Relaxed structures: Pca21 ZrO2(100) on I-42m Cu2ZnGeS4(001)

1 cell of ZrO2(100) on 1 of Cu2ZnGeS4(001), with [010] along [100]; the film is strained by +3.9% and +3.5% in the plane and −2.3% along its normal. The learned potential PET-MAD placed the film on the substrate, for up to three pairs of terminations. DFT then relaxed up to 6 Å on each side of the interface, with the rest of the substrate held and the rest of the film rigid, and the same atoms of each slab alone.

The interface (10 Cu, 5 Ge, 28 O, 20 S, 5 Zn and 14 Zr atoms), relaxed in r2SCAN+rVV10:
82
Lattice="5.2623 0 0 0 5.2623 0 0 0 57.6" pbc="T T F"
Cu 2.623 0.004 7.012
S 1.218 1.538 7.27
S 4.032 3.737 7.269
Zn 5.259 0.003 8.602
Ge 2.628 2.635 8.647
S 3.899 1.348 10
S 1.359 3.926 10
Cu 2.632 0.003 11.303
Cu 0.004 2.632 11.277
S 1.276 1.276 12.597
S 3.986 3.986 12.597
Ge 0 0 13.942
Zn 2.631 2.631 13.942
S 3.986 1.276 15.288
S 1.276 3.986 15.288
Cu 2.631 0 16.587
Cu 0 2.631 16.587
S 1.355 1.355 17.887
S 3.907 3.907 17.887
Zn 0 0 19.232
Ge 2.631 2.631 19.232
S 3.907 1.355 20.578
S 1.355 3.907 20.578
Cu 2.631 0 21.877
Cu 0 2.631 21.877
S 1.276 1.276 23.177
S 3.986 3.986 23.177
Ge 0 0 24.522
Zn 2.631 2.631 24.522
S 3.986 1.276 25.868
S 1.276 3.986 25.868
Cu 0.008 2.622 27.177
Cu 2.637 5.256 27.155
S 1.36 1.326 28.463
S 3.92 3.925 28.462
Ge 2.646 2.627 29.779
Zn 0.019 5.248 29.868
S 3.942 1.438 31.157
S 1.239 3.69 31.156
Cu 2.418 0.045 32.02
O 4.005 4.12 33.015
O 1.418 1.186 33.327
Zr 2.832 2.704 33.812
Zr 0.105 5.162 34.128
O 3.935 1.29 34.801
O 1.369 3.669 34.826
O 3.852 3.728 35.6
O 0.871 0.64 35.984
Zr 4.782 2.127 36.579
Zr 2.245 4.582 36.735
O 1.233 2.93 37.406
O 3.677 0.749 37.699
O 3.675 3.34 38.113
O 1.25 0.173 38.532
Zr 2.299 2.032 39.082
Zr 4.771 4.663 39.388
O 0.557 2.802 39.938
O 3.356 0.684 40.427
O 3.355 3.316 40.618
O 0.557 0.171 41.107
Zr 4.773 2.032 41.655
Zr 2.297 4.664 41.965
O 1.248 2.806 42.516
O 3.708 0.702 43.003
O 3.71 3.333 43.193
O 1.25 0.173 43.681
Zr 2.299 2.032 44.232
Zr 4.771 4.663 44.537
O 0.557 2.802 45.087
O 3.388 0.684 45.482
O 3.367 3.341 45.908
O 0.57 0.302 46.225
Zr 4.804 1.936 46.889
Zr 2.264 4.703 47.02
O 0.824 3.33 47.684
O 3.196 1.024 47.955
O 3.033 3.885 48.847
O 0.324 1.159 48.86
Zr 1.519 2.659 49.603
Zr 4.101 0.117 49.742
O 0.258 3.93 50.434
O 2.839 1.364 50.609

The strained slab of Pca21 ZrO2(100) alone (28 O and 14 Zr atoms), relaxed in r2SCAN+rVV10:
42
Lattice="5.2623 0 0 0 5.2623 0 0 0 30.72" pbc="T T F"
O 4.252 3.968 6.563
O 1.567 1.277 6.749
Zr 2.99 2.72 7.426
Zr 0.306 0 7.564
O 4.057 1.224 8.327
O 1.509 3.77 8.309
O 3.891 3.62 9.211
O 1 0.673 9.481
Zr 4.827 2.042 10.155
Zr 2.287 4.543 10.274
O 1.254 2.912 10.943
O 3.712 0.68 11.259
O 3.696 3.284 11.686
O 1.26 0.145 12.081
Zr 2.309 2.004 12.631
Zr 4.781 4.635 12.937
O 0.567 2.774 13.487
O 3.366 0.656 13.976
O 3.365 3.288 14.167
O 0.567 0.143 14.656
Zr 4.784 2.004 15.204
Zr 2.307 4.636 15.514
O 1.259 2.778 16.065
O 3.719 0.674 16.551
O 3.721 3.305 16.742
O 1.26 0.145 17.23
Zr 2.309 2.004 17.78
Zr 4.781 4.635 18.086
O 0.567 2.774 18.636
O 3.398 0.656 19.031
O 3.377 3.313 19.456
O 0.581 0.274 19.773
Zr 4.815 1.908 20.438
Zr 2.274 4.675 20.569
O 0.835 3.302 21.233
O 3.207 0.996 21.504
O 0.335 1.131 22.409
O 3.043 3.857 22.396
Zr 1.529 2.631 23.151
Zr 4.111 0.089 23.29
O 0.268 3.902 23.982
O 2.849 1.336 24.158
